Relaxed structures: Cmc21 Zn2PN3(100) on Cmc21 Mg2PN3(100)

1 cell of Zn2PN3(100) on 1 of Mg2PN3(100), with [001] along [001]; the film is strained by +3.7% and −4.7% in the plane and +0.4% along its normal. The learned potential PET-MAD placed the film on the substrate, for up to three pairs of terminations. DFT then relaxed up to 6 Å on each side of the interface, with the rest of the substrate held and the rest of the film rigid, and the same atoms of each slab alone.

The interface (16 Mg, 48 N, 16 P and 16 Zn atoms), relaxed in r2SCAN+rVV10:
96
Lattice="4.6866 0 0 0 5.6369 0 0 0 50.4" pbc="T T F"
Mg 2.381 1.897 7.108
Mg 0.037 3.744 7.109
N 4.471 1.73 7.212
N 2.129 3.909 7.213
N 1.771 0.615 8.603
P 0.104 0.933 8.579
P 2.447 4.706 8.581
N 4.113 5.025 8.603
N 4.456 1.713 9.968
N 2.111 3.925 9.968
Mg 2.335 1.876 10.197
Mg 4.677 3.761 10.195
Mg 4.679 0.936 11.87
Mg 2.336 4.701 11.87
N 2.107 1.11 12.092
N 4.45 4.527 12.092
P 2.444 1.905 13.455
N 4.107 2.199 13.455
N 1.763 3.438 13.455
P 0.101 3.732 13.455
N 2.107 1.11 14.818
N 4.45 4.527 14.818
Mg 4.679 0.936 15.041
Mg 2.336 4.701 15.041
Mg 2.336 1.882 16.72
Mg 4.679 3.755 16.72
N 4.45 1.709 16.942
N 2.107 3.928 16.942
N 1.763 0.62 18.305
P 0.101 0.913 18.305
P 2.444 4.724 18.305
N 4.107 5.017 18.305
N 4.45 1.709 19.668
N 2.107 3.928 19.668
Mg 2.334 1.882 19.891
Mg 4.677 3.755 19.891
Mg 4.679 0.936 21.57
Mg 2.336 4.702 21.57
N 2.108 1.107 21.79
N 4.451 4.529 21.79
N 4.11 2.195 23.149
N 1.768 3.442 23.149
P 2.446 1.91 23.152
P 0.104 3.727 23.152
N 2.099 1.104 24.51
N 4.442 4.534 24.51
Mg 0.011 0.935 24.732
Mg 2.355 4.703 24.732
Zn 2.409 1.929 26.349
Zn 0.065 3.71 26.349
N 4.404 1.728 26.571
N 2.061 3.911 26.572
N 1.747 0.636 27.9
P 0.086 0.914 27.912
P 2.429 4.726 27.912
N 4.09 5.003 27.9
N 4.403 1.714 29.263
N 2.06 3.926 29.263
Zn 2.422 1.945 29.455
Zn 0.079 3.694 29.455
Zn 0.08 0.876 31.041
Zn 2.424 4.764 31.041
N 2.06 1.103 31.233
N 4.404 4.537 31.233
P 2.435 1.909 32.58
N 4.093 2.183 32.58
N 1.75 3.456 32.581
P 0.091 3.731 32.581
N 2.07 1.09 33.921
N 4.409 4.549 33.92
Zn 0.087 0.891 34.125
Zn 2.426 4.746 34.124
Zn 2.429 1.932 35.708
Zn 0.084 3.708 35.708
N 4.412 1.73 35.912
N 2.065 3.91 35.913
N 1.75 0.638 37.253
P 0.091 0.913 37.253
P 2.435 4.727 37.252
N 4.093 5.002 37.252
N 4.409 1.731 38.592
N 2.07 3.909 38.593
Zn 2.421 1.935 38.807
Zn 0.081 3.703 38.808
Zn 0.083 0.878 40.355
Zn 2.426 4.762 40.356
N 2.068 1.111 40.591
N 4.413 4.529 40.589
N 4.104 2.182 41.94
N 1.761 3.458 41.942
P 2.438 1.905 41.964
P 0.094 3.735 41.963
Zn 0.17 0.79 43.238
Zn 2.512 4.848 43.241
N 2.075 1.113 43.315
N 4.418 4.527 43.315

The strained slab of Cmc21 Zn2PN3(100) alone (24 N, 8 P and 16 Zn atoms), relaxed in r2SCAN+rVV10:
48
Lattice="4.6866 0 0 0 5.6369 0 0 0 30.24" pbc="T T F"
N 4.414 1.714 6.719
N 2.071 3.927 6.72
Zn 2.506 2.021 6.788
Zn 0.162 3.62 6.788
N 1.748 0.638 8.096
P 0.087 0.914 8.066
P 2.431 4.726 8.066
N 4.092 5.003 8.097
N 4.408 1.705 9.446
N 2.064 3.935 9.447
Zn 2.428 1.951 9.675
Zn 0.085 3.69 9.676
Zn 0.083 0.877 11.228
Zn 2.427 4.764 11.227
N 2.063 1.103 11.438
N 4.407 4.538 11.438
P 2.441 1.91 12.784
N 4.099 2.184 12.784
N 1.756 3.457 12.784
P 0.097 3.732 12.784
N 2.076 1.091 14.124
N 4.415 4.55 14.123
Zn 0.093 0.892 14.328
Zn 2.432 4.747 14.328
Zn 2.435 1.933 15.912
Zn 0.09 3.709 15.912
N 4.419 1.731 16.115
N 2.071 3.911 16.117
N 1.756 0.639 17.457
P 0.097 0.914 17.456
P 2.441 4.728 17.456
N 4.099 5.003 17.456
N 4.415 1.732 18.795
N 2.076 3.91 18.796
Zn 2.427 1.935 19.011
Zn 0.087 3.704 19.011
Zn 0.089 0.879 20.559
Zn 2.433 4.763 20.559
N 2.074 1.112 20.794
N 4.419 4.53 20.793
N 4.11 2.183 22.143
N 1.767 3.459 22.146
P 2.444 1.906 22.167
P 0.101 3.736 22.167
Zn 0.177 0.791 23.441
Zn 2.518 4.849 23.444
N 2.081 1.113 23.518
N 4.424 4.527 23.518
